Relaxed structures: P6/mmm CoSn(10-10) on I-42d AgGaS2(110)

2 cells of CoSn(10-10) on 1 of AgGaS2(110), with [1-21-3] along [1-11]; the film is strained by −1.4% and −2.9% in the plane and +1.8% along its normal. The learned potential PET-MAD placed the film on the substrate, for up to three pairs of terminations. DFT then relaxed up to 6 Å on each side of the interface, with the rest of the substrate held and the rest of the film rigid, and the same atoms of each slab alone.

The interface (11 Ag, 18 Co, 11 Ga, 22 S and 18 Sn atoms), relaxed in r2SCAN+rVV10:
80
Lattice="6.56 0 0 -1.5469 6.375 0 0 0 48" pbc="T T F"
S 2.85 5.71 6.516
S 0.042 2.32 7.17
Ga 6.098 0.163 7.544
Ag 2.267 3.533 7.489
Ag 1.957 6.259 8.822
S -0.564 5.521 8.934
Ga 5.769 3.246 9.06
S 3.637 2.438 9.28
S 0.32 2.533 10.944
Ag 6.537 0.018 11.121
Ga 2.497 3.181 11.105
S 2.626 5.462 11.217
S 3.425 2.27 12.972
Ga 3.28 0 13.126
Ag -0.773 3.188 13.126
S -0.439 5.699 13.28
S 2.841 5.699 15
Ga 0 0 15.153
Ag 2.507 3.188 15.153
S 0.145 2.27 15.307
S -0.629 5.457 17.027
Ag 3.28 0 17.181
Ga -0.773 3.188 17.181
S 3.615 2.511 17.335
S 0.335 2.511 19.055
Ag 0 0 19.209
Ga 2.507 3.188 19.209
S 2.651 5.457 19.362
S 3.425 2.27 21.082
Ga 3.28 0 21.236
Ag -0.773 3.188 21.236
S -0.439 5.699 21.39
S 2.868 5.632 23.064
Ga -0.001 0.014 23.277
Ag 2.549 3.071 23.339
S 0.133 2.291 23.395
Ag 3.145 0.342 24.897
S -0.619 5.523 25.192
Ga -0.711 3.247 25.3
S 3.688 2.677 25.552
S 0.638 2.274 26.871
S 2.458 5.855 27.225
Ga 2.535 3.462 27.397
Ag -1.426 5.947 27.644
Co 0.558 1.898 29.042
Co 3.155 4.893 29.117
Sn 2.444 0.182 29.222
Sn 5.174 3.495 29.267
Sn 5.821 0.304 30.518
Sn 1.797 3.45 30.561
Co 2.019 5.861 31.374
Co 1.503 1.115 31.492
Co -0.451 2.662 31.469
Co 4.019 4.301 31.494
Sn 3.814 1.876 32.178
Sn -0.252 5.074 32.182
Co 2.58 0.264 33.706
Sn 0.537 1.866 33.747
Co 5.078 3.458 33.718
Sn 3.044 5.063 33.727
Sn 3.829 1.861 35.225
Sn -0.224 5.048 35.225
Co 1.562 1.066 36.008
Co -0.464 2.66 36.011
Co 4.068 4.253 36.008
Co 2.042 5.848 36.011
Sn 5.856 0.268 36.823
Sn 1.803 3.455 36.823
Sn 2.572 0.27 38.242
Sn 5.079 3.457 38.242
Co 0.546 1.864 38.33
Co 3.053 5.051 38.33
Sn 5.852 0.269 39.955
Sn 1.798 3.457 39.955
Co 1.629 1.01 40.464
Co -0.539 2.717 40.463
Co 4.135 4.197 40.464
Co 1.967 5.904 40.463
Sn 3.825 1.864 41.486
Sn -0.228 5.052 41.486

The strained slab of P6/mmm CoSn(10-10) alone (18 Co and 18 Sn atoms), relaxed in r2SCAN+rVV10:
36
Lattice="6.56 0 0 -1.5469 6.375 0 0 0 25.6" pbc="T T F"
Co 0.518 1.862 6.639
Co 3.024 5.05 6.639
Sn 2.544 0.267 6.66
Sn 5.05 3.455 6.66
Sn 5.825 0.268 7.962
Sn 1.772 3.455 7.962
Co 1.509 1.082 8.931
Co -0.472 2.64 8.931
Co 4.016 4.27 8.931
Co 2.034 5.828 8.931
Sn 3.799 1.862 9.637
Sn -0.255 5.049 9.637
Co 2.546 0.267 11.19
Sn 0.519 1.862 11.2
Co 5.053 3.455 11.19
Sn 3.026 5.049 11.2
Sn 3.801 1.86 12.698
Sn -0.252 5.048 12.698
Co 1.534 1.065 13.48
Co -0.492 2.659 13.483
Co 4.041 4.253 13.48
Co 2.015 5.847 13.483
Sn 5.829 0.267 14.296
Sn 1.775 3.454 14.296
Sn 2.545 0.269 15.714
Sn 5.051 3.457 15.714
Co 0.519 1.863 15.803
Co 3.025 5.051 15.803
Sn 5.824 0.269 17.427
Sn 1.771 3.456 17.427
Co 1.601 1.009 17.936
Co -0.567 2.716 17.935
Co 4.107 4.197 17.936
Co 1.939 5.904 17.935
Sn 3.798 1.864 18.959
Sn -0.256 5.051 18.959

The interface (11 Ag, 18 Co, 11 Ga, 22 S and 18 Sn atoms), relaxed in r2SCAN+rVV10:
80
Lattice="6.56 0 0 -1.5469 6.375 0 0 0 48" pbc="T T F"
S 2.85 5.71 6.553
S 0.042 2.32 7.207
Ag 2.267 3.533 7.526
Ga 6.098 0.163 7.581
Ag 1.957 6.259 8.859
S -0.564 5.521 8.971
Ga 5.769 3.246 9.096
S 3.637 2.438 9.317
S 0.32 2.533 10.981
Ga 2.497 3.181 11.141
Ag 6.537 0.018 11.157
S 2.626 5.462 11.254
S 3.425 2.27 13.009
Ga 3.28 0 13.163
Ag -0.773 3.188 13.163
S -0.439 5.699 13.316
S 2.841 5.699 15.037
Ga 0 0 15.19
Ag 2.507 3.188 15.19
S 0.145 2.27 15.344
S -0.629 5.457 17.064
Ag 3.28 0 17.218
Ga -0.773 3.188 17.218
S 3.615 2.511 17.371
S 0.335 2.511 19.091
Ag 0 0 19.245
Ga 2.507 3.188 19.245
S 2.651 5.457 19.399
S 3.425 2.27 21.119
Ga 3.28 0 21.273
Ag -0.773 3.188 21.273
S -0.439 5.699 21.426
S 2.886 5.615 23.081
Ga 0.009 0.003 23.315
S 0.181 2.282 23.413
Ag 2.623 3.055 23.455
Ag 3.186 0.238 24.999
S -0.619 5.516 25.223
Ga -0.742 3.232 25.256
S 3.705 2.581 25.684
S 0.548 2.505 27.031
S 2.816 5.588 27.052
Ag -1.356 6.333 27.739
Ga 2.742 3.371 27.774
Sn 3.291 0.191 29.044
Sn -0.718 3.403 29.065
Co 3.582 2.573 29.845
Co 5.515 1.048 30.146
Co 1.454 4.242 30.173
Co -0.391 5.693 30.157
Sn 1.303 1.785 30.671
Sn 3.8 4.975 30.68
Co 0.083 0.164 32.261
Sn 4.597 1.771 32.335
Co 2.611 3.328 32.252
Sn 0.56 4.943 32.406
Sn 1.335 1.755 33.776
Sn 3.843 4.943 33.775
Co 5.627 0.96 34.592
Co 3.601 2.554 34.596
Co 1.573 4.148 34.592
Co -0.453 5.742 34.596
Sn 3.361 0.161 35.377
Sn -0.692 3.348 35.377
Sn 0.076 0.162 36.871
Co 4.611 1.758 36.884
Sn 2.582 3.349 36.871
Co 0.557 4.946 36.884
Sn 3.358 0.163 38.425
Sn -0.696 3.351 38.425
Co 5.648 0.943 39.148
Co 3.574 2.574 39.145
Co 1.595 4.131 39.148
Co -0.479 5.762 39.145
Sn 1.332 1.756 40.095
Sn 3.838 4.943 40.095
Co 0.074 0.168 41.434
Sn 4.603 1.755 41.419
Co 2.581 3.355 41.434
Sn 0.55 4.942 41.419

The strained slab of P6/mmm CoSn(10-10) alone (18 Co and 18 Sn atoms), relaxed in r2SCAN+rVV10:
36
Lattice="6.56 0 0 -1.5469 6.375 0 0 0 25.6" pbc="T T F"
Sn 3.372 0.159 6.671
Sn -0.681 3.346 6.671
Co 5.55 1.025 7.686
Co 3.701 2.479 7.686
Co 1.497 4.212 7.686
Co -0.353 5.667 7.686
Sn 1.345 1.752 8.155
Sn 3.852 4.94 8.155
Co 0.093 0.158 9.77
Co 2.599 3.345 9.77
Sn 4.626 1.752 9.921
Sn 0.572 4.94 9.921
Sn 1.347 1.751 11.29
Sn 3.854 4.939 11.29
Co 5.639 0.955 12.118
Co 3.613 2.549 12.122
Co 1.586 4.143 12.118
Co -0.44 5.737 12.122
Sn 3.374 0.156 12.904
Sn -0.68 3.343 12.904
Sn 0.088 0.157 14.397
Co 4.623 1.753 14.41
Sn 2.595 3.344 14.397
Co 0.57 4.941 14.41
Sn 3.37 0.158 15.951
Sn -0.683 3.346 15.951
Co 5.66 0.938 16.674
Co 3.586 2.569 16.671
Co 1.607 4.126 16.674
Co -0.467 5.756 16.671
Sn 1.344 1.751 17.621
Sn 3.85 4.938 17.621
Sn 4.615 1.75 18.945
Sn 0.562 4.937 18.945
Co 0.086 0.163 18.96
Co 2.593 3.35 18.96
